Relaxed structures: Ti2Ga5

One point defect at a time was put into Ti2Ga5: Ga-on-Ti antisite; Ti-on-Ga antisite (site 1 of 2). The perfect cell has 42 atoms. Its lattice was held, and the atoms relaxed.

Ti2Ga5 (P4/mbm), relaxed in PBEsol:
{"group": "P4/mbm", "cell": {"a": 9.044, "c": 2.756}, "sites": [["Ga", "2c", 0, 0.5, 0.5], ["Ga", "8j", 0.0606, 0.2078, 0.5], ["Ti", "4g", 0.1803, 0.6803, 0]]}

Ti2Ga5 (P4/mbm), relaxed in r2SCAN+SOC:
{"group": "P4/mbm", "cell": {"a": 9.106, "c": 2.77}, "sites": [["Ga", "2c", 0, 0.5, 0.5], ["Ga", "8j", 0.0605, 0.2081, 0.5], ["Ti", "4g", 0.1803, 0.6803, 0]]}

A neutral Ga-on-Ti antisite in Ti2Ga5 (P4/mbm), 42-atom cell, relaxed in r2SCAN:
{"group": "Amm2", "cell": {"a": 8.312, "b": 12.877, "c": 12.877}, "sites": [["Ga", "2a", 0, 0, 0.6885], ["Ga", "2b", 0.5, 0, 0.0008], ["Ga", "2b", 0.5, 0, 0.5016], ["Ga", "4c", 0.1654, 0, 0.9924], ["Ga", "4c", 0.1688, 0, 0.5021], ["Ga", "4e", 0.5, 0.1142, 0.823], ["Ga", "4e", 0.5, 0.1163, 0.1763], ["Ga", "4e", 0.5, 0.1755, 0.6159], ["Ga", "4e", 0.5, 0.1766, 0.3838], ["Ga", "8f", 0.1655, 0.1131, 0.1752], ["Ga", "8f", 0.1669, 0.1739, 0.3855], ["Ga", "8f", 0.1701, 0.1253, 0.822], ["Ga", "8f", 0.1713, 0.181, 0.6177], ["Ti", "2a", 0, 0, 0.3228], ["Ti", "4c", 0.3246, 0, 0.6818], ["Ti", "4c", 0.3342, 0, 0.3182], ["Ti", "4d", 0, 0.182, 0.9987], ["Ti", "8f", 0.3365, 0.1793, 0.0001]]}

A neutral Ga-on-Ti antisite in Ti2Ga5 (P4/mbm), 42-atom cell, relaxed in PBEsol:
{"group": "Amm2", "cell": {"a": 8.268, "b": 12.79, "c": 12.79}, "sites": [["Ga", "2a", 0, 0, 0.6889], ["Ga", "2b", 0.5, 0, 0.0015], ["Ga", "2b", 0.5, 0, 0.5016], ["Ga", "4c", 0.1654, 0, 0.9927], ["Ga", "4c", 0.1685, 0, 0.5018], ["Ga", "4e", 0.5, 0.1141, 0.823], ["Ga", "4e", 0.5, 0.1165, 0.1766], ["Ga", "4e", 0.5, 0.1756, 0.6161], ["Ga", "4e", 0.5, 0.1768, 0.3837], ["Ga", "8f", 0.1657, 0.1132, 0.1752], ["Ga", "8f", 0.1669, 0.1741, 0.3852], ["Ga", "8f", 0.1703, 0.1253, 0.8221], ["Ga", "8f", 0.1708, 0.181, 0.6175], ["Ti", "2a", 0, 0, 0.3225], ["Ti", "4c", 0.3247, 0, 0.6817], ["Ti", "4c", 0.3344, 0, 0.3183], ["Ti", "4d", 0, 0.1818, 0.9987], ["Ti", "8f", 0.3365, 0.1793, 0.0001]]}

A neutral Ga-on-Ti antisite in Ti2Ga5 (P4/mbm), 42-atom cell, relaxed in r2SCAN+SOC:
{"group": "Amm2", "cell": {"a": 8.309, "b": 12.878, "c": 12.878}, "sites": [["Ga", "2a", 0, 0, 0.6885], ["Ga", "2b", 0.5, 0, 0.0008], ["Ga", "2b", 0.5, 0, 0.5017], ["Ga", "4c", 0.1654, 0, 0.9925], ["Ga", "4c", 0.1687, 0, 0.502], ["Ga", "4e", 0.5, 0.1142, 0.823], ["Ga", "4e", 0.5, 0.1163, 0.1763], ["Ga", "4e", 0.5, 0.1755, 0.6158], ["Ga", "4e", 0.5, 0.1766, 0.3838], ["Ga", "8f", 0.1655, 0.1131, 0.1752], ["Ga", "8f", 0.167, 0.1739, 0.3855], ["Ga", "8f", 0.17, 0.1252, 0.822], ["Ga", "8f", 0.1713, 0.1809, 0.6177], ["Ti", "2a", 0, 0, 0.3228], ["Ti", "4c", 0.3246, 0, 0.6819], ["Ti", "4c", 0.3343, 0, 0.3183], ["Ti", "4d", 0, 0.1821, 0.9987], ["Ti", "8f", 0.3365, 0.1793, 0.0001]]}

A neutral Ti-on-Ga antisite (site 1 of 2) in Ti2Ga5 (P4/mbm), 42-atom cell, relaxed in r2SCAN:
{"group": "Cmmm", "cell": {"a": 12.877, "b": 12.877, "c": 8.312}, "sites": [["Ga", "2a", 0, 0, 0], ["Ga", "4k", 0, 0, 0.3335], ["Ga", "4l", 0, 0.5, 0.3347], ["Ga", "8p", 0.1198, 0.175, 0], ["Ga", "8p", 0.1756, 0.378, 0], ["Ga", "16r", 0.1175, 0.1754, 0.3337], ["Ga", "16r", 0.1748, 0.3835, 0.334], ["Ti", "2b", 0, 0.5, 0], ["Ti", "4h", 0.1827, 0, 0.5], ["Ti", "4j", 0, 0.3167, 0.5], ["Ti", "8n", 0, 0.3155, 0.1694], ["Ti", "8o", 0.1837, 0, 0.1664]]}

A neutral Ti-on-Ga antisite (site 1 of 2) in Ti2Ga5 (P4/mbm), 42-atom cell, relaxed in PBEsol:
{"group": "Cmmm", "cell": {"a": 12.79, "b": 12.79, "c": 8.268}, "sites": [["Ga", "2a", 0, 0, 0], ["Ga", "4k", 0, 0, 0.3334], ["Ga", "4l", 0, 0.5, 0.3346], ["Ga", "8p", 0.1188, 0.175, 0], ["Ga", "8p", 0.1758, 0.3791, 0], ["Ga", "16r", 0.1173, 0.1758, 0.3334], ["Ga", "16r", 0.1753, 0.3833, 0.3339], ["Ti", "2b", 0, 0.5, 0], ["Ti", "4h", 0.1824, 0, 0.5], ["Ti", "4j", 0, 0.317, 0.5], ["Ti", "8n", 0, 0.3161, 0.1688], ["Ti", "8o", 0.1832, 0, 0.1663]]}

A neutral Ti-on-Ga antisite (site 1 of 2) in Ti2Ga5 (P4/mbm), 42-atom cell, relaxed in r2SCAN+SOC:
{"group": "Cmmm", "cell": {"a": 12.878, "b": 12.878, "c": 8.309}, "sites": [["Ga", "2a", 0, 0, 0], ["Ga", "4k", 0, 0, 0.3334], ["Ga", "4l", 0, 0.5, 0.3347], ["Ga", "8p", 0.1198, 0.175, 0], ["Ga", "8p", 0.1757, 0.378, 0], ["Ga", "16r", 0.1174, 0.1754, 0.3338], ["Ga", "16r", 0.1748, 0.3834, 0.334], ["Ti", "2b", 0, 0.5, 0], ["Ti", "4h", 0.1826, 0, 0.5], ["Ti", "4j", 0, 0.3168, 0.5], ["Ti", "8n", 0, 0.3155, 0.1694], ["Ti", "8o", 0.1837, 0, 0.1664]]}
